Relaxed surfaces of CdAgSCl (P4/mmm)

Miller indices refer to the conventional cell with roughly a = 3.9 Å, c = 5.6 Å. A slab's termination, or an adsorbate's site, needn't be the most stable one. Unless it was free, the lattice is the bulk crystal's, which may come from another functional.

A (100) slab (8 Ag, 8 Cd, 8 Cl and 8 S atoms), relaxed in r2SCAN with the first 12 atoms held:
32
Lattice="3.8766 0 0 0 10.9614 0 0 0 29.9066" pbc="T T F"
S 1.938 0 13.015
Ag 1.938 2.74 13.015
S 1.938 5.481 13.015
Ag 1.938 8.221 13.015
Cd 0 0 14.953
Cl 0 2.74 14.953
Cd 0 5.481 14.953
Cl 0 8.221 14.953
S 1.938 0 16.892
Ag 1.938 2.74 16.892
S 1.938 5.481 16.892
Ag 1.938 8.221 16.892
Cl 0 2.77 6.475
Ag 1.938 4.117 7.668
Cd 0 1.094 8.274
Ag 1.938 8.2 8.919
S 1.938 10.658 9.017
S 1.938 5.807 9.325
Cl 0 2.571 10.603
Cd 0 5.493 10.983
Cl 0 8.365 11.134
Cd 0 10.959 11.246
Cd 0 5.479 18.66
Cl 0 2.884 18.773
Cd 0 0.013 18.923
Cl 0 8.052 19.304
S 1.938 0.327 20.582
S 1.938 5.177 20.889
Ag 1.938 2.72 20.987
Cd 0 6.575 21.632
Ag 1.938 9.598 22.239
Cl 0 8.251 23.431

A (100) slab (4 Ag, 4 Cd, 4 Cl and 4 S atoms), relaxed in r2SCAN with the first 8 atoms held:
16
Lattice="3.8766 0 0 0 5.4807 0 0 0 27.9682" pbc="T T F"
Cd 0 0 11.077
Cl 0 2.74 11.077
S 1.938 0 13.015
Ag 1.938 2.74 13.015
Cd 0 0 14.953
Cl 0 2.74 14.953
S 1.938 0 16.892
Ag 1.938 2.74 16.892
Cl 0 2.74 6.87
Cd 0 0 7.423
Ag 1.938 2.74 8.951
S 1.938 0 9.107
Cl 0 2.74 18.787
Cd 0 0 19.049
S 1.938 0 20.702
Ag 1.938 2.74 20.816

A (210) slab (14 Ag, 14 Cd, 14 Cl and 14 S atoms), relaxed in r2SCAN with the first 20 atoms held:
56
Lattice="8.6684 0 0 0 10.9614 0 0 0 26.5358" pbc="T T F"
S 4.334 0 11.534
Ag 4.334 2.74 11.534
S 4.334 5.481 11.534
Ag 4.334 8.221 11.534
Cd 6.935 0 12.401
Cl 6.935 2.74 12.401
Cd 6.935 5.481 12.401
Cl 6.935 8.221 12.401
S 0.867 0 13.268
Ag 0.867 2.74 13.268
S 0.867 5.481 13.268
Ag 0.867 8.221 13.268
Cd 3.467 0 14.135
Cl 3.467 2.74 14.135
Cd 3.467 5.481 14.135
Cl 3.467 8.221 14.135
S 6.068 0 15.002
Ag 6.068 2.74 15.002
S 6.068 5.481 15.002
Ag 6.068 8.221 15.002
Cl 8.425 8.297 6.548
Ag 1.458 6.764 7.227
Cl 5.415 2.533 7.949
Ag 2.314 2.699 7.979
S 2.765 5.077 8.159
Cl 4.98 8.569 8.198
S 2.445 0.312 8.347
Cd 0.404 9.836 8.37
Ag 6.775 7.105 8.828
Cd 5 0.067 8.997
Cd 5.097 4.819 9.145
Ag 7.842 2.675 9.494
S 7.503 0.204 9.783
S 7.724 5.193 9.873
Cl 1.533 8.249 10.382
Cd 1.73 5.578 10.501
Cl 1.74 2.887 10.81
Cd 1.806 0.184 10.87
Cd 8.596 5.664 15.666
Cl 8.662 8.368 15.725
Cd 0.004 0.098 16.035
Cl 0.201 2.768 16.154
S 2.678 10.673 16.663
S 2.9 5.684 16.753
Ag 2.561 8.155 17.042
Cd 5.305 10.3 17.391
Cd 5.402 5.548 17.539
Ag 3.627 1.625 17.708
Cd 1.33 4.355 18.165
S 7.958 5.793 18.189
Cl 5.422 3.088 18.338
S 7.637 10.558 18.377
Cl 4.987 8.014 18.586
Ag 8.088 8.179 18.557
Ag 0.275 1.283 19.308
Cl 1.978 2.817 19.988

A (211) slab (14 Ag, 14 Cd, 14 Cl and 14 S atoms), relaxed in r2SCAN with the first 20 atoms held:
56
Lattice="7.7521 0 0 3.8725 12.8558 0 0 0 25.9707" pbc="T T F"
Ag 1.937 5.26 11.332
Cd 5.813 5.26 11.332
Ag 3.874 11.688 11.332
Cd 7.75 11.688 11.332
Cl 3.876 3.507 12.159
S 7.752 3.507 12.159
Cl 5.812 9.935 12.159
S 9.688 9.935 12.159
Cd 1.939 1.754 12.985
Ag 5.815 1.754 12.985
Cd 3.875 8.182 12.985
Ag 7.751 8.182 12.985
Cl 0.001 0.001 13.812
S 3.877 0.001 13.812
Cl 1.937 6.429 13.812
S 5.813 6.429 13.812
Ag 3.876 4.676 14.638
Cd 7.752 4.676 14.638
Ag 5.812 11.104 14.638
Cd 9.688 11.104 14.638
Cl 5.903 7.092 6.772
Cl 2.046 5.532 7.156
S 7.783 0.902 7.427
Ag 9.739 12.313 7.912
Ag 6.764 9.005 8.014
Ag 7.686 4.875 8.161
Cd 4.229 5.996 8.269
Cd 5.601 12.243 8.298
Cl 3.779 10.007 8.599
S 7.77 11.046 8.731
S 5.616 3.976 9.061
Cd 7.739 2.239 9.611
Ag 3.835 2.257 9.619
Cd 9.769 8.733 9.902
Cl 7.666 7.199 10.157
Cl 5.879 0.538 10.644
S 2.054 0.779 10.596
S 3.705 6.872 10.612
Cl 5.75 2.97 15.326
S 1.824 2.729 15.375
S 4.045 9.492 15.359
Cl 7.836 9.165 15.814
Cd 5.733 7.631 16.069
Cd 3.891 1.269 16.36
Ag 7.794 1.251 16.352
S 9.886 12.388 16.91
S 7.732 5.318 17.24
Cl 3.971 6.357 17.371
Cd 2.149 4.121 17.672
Cd 3.521 10.368 17.702
Ag 7.815 11.489 17.81
Ag 8.738 7.359 17.957
Ag 5.763 4.05 18.058
S 3.846 2.606 18.544
Cl 5.704 10.832 18.815
Cl 9.599 9.271 19.199

A (111) slab (12 Ag, 12 Cd, 12 Cl and 12 S atoms), relaxed in r2SCAN with the first 20 atoms held:
48
Lattice="5.4824 0 0 0 12.256 0 0 0 29.1099" pbc="T T F"
Cd 0 2.449 12.103
S 2.741 2.449 12.103
S 0 8.577 12.103
Cd 2.741 8.577 12.103
Cl 0 4.9 13.329
Ag 2.741 4.9 13.329
Ag 0 11.028 13.329
Cl 2.741 11.028 13.329
S 0 1.223 14.555
Cd 2.741 1.223 14.555
Cd 0 7.351 14.555
S 2.741 7.351 14.555
Ag 0 3.674 15.781
Cl 2.741 3.674 15.781
Cl 0 9.802 15.781
Ag 2.741 9.802 15.781
S 0 6.125 17.007
Cd 2.741 6.125 17.007
Cd 0 12.253 17.007
S 2.741 12.253 17.007
S 0 0.714 6.495
Cd 2.741 0.995 6.901
Cl 2.741 3.548 7.301
Ag 0 2.42 8.177
Cl 0 8.708 8.255
Cd 0 11.236 8.329
S 2.741 11.348 8.565
Ag 2.741 8.889 8.878
Cd 2.741 3.876 9.877
S 0 3.973 10.014
Cl 2.741 6.65 10.116
Ag 2.741 0.641 10.444
Ag 0 6.445 10.731
Cl 0 12.248 10.888
Cl 2.741 8.582 18.221
Ag 2.741 2.129 18.379
Ag 0 7.933 18.666
Cl 0 1.924 18.994
S 2.741 4.602 19.096
Cd 0 4.698 19.233
Ag 0 11.942 20.232
S 0 9.482 20.545
Cd 2.741 9.595 20.781
Ag 2.741 6.155 20.933
Cl 2.741 12.123 20.855
Cl 0 5.027 21.809
Cd 0 7.58 22.209
S 2.741 7.861 22.615
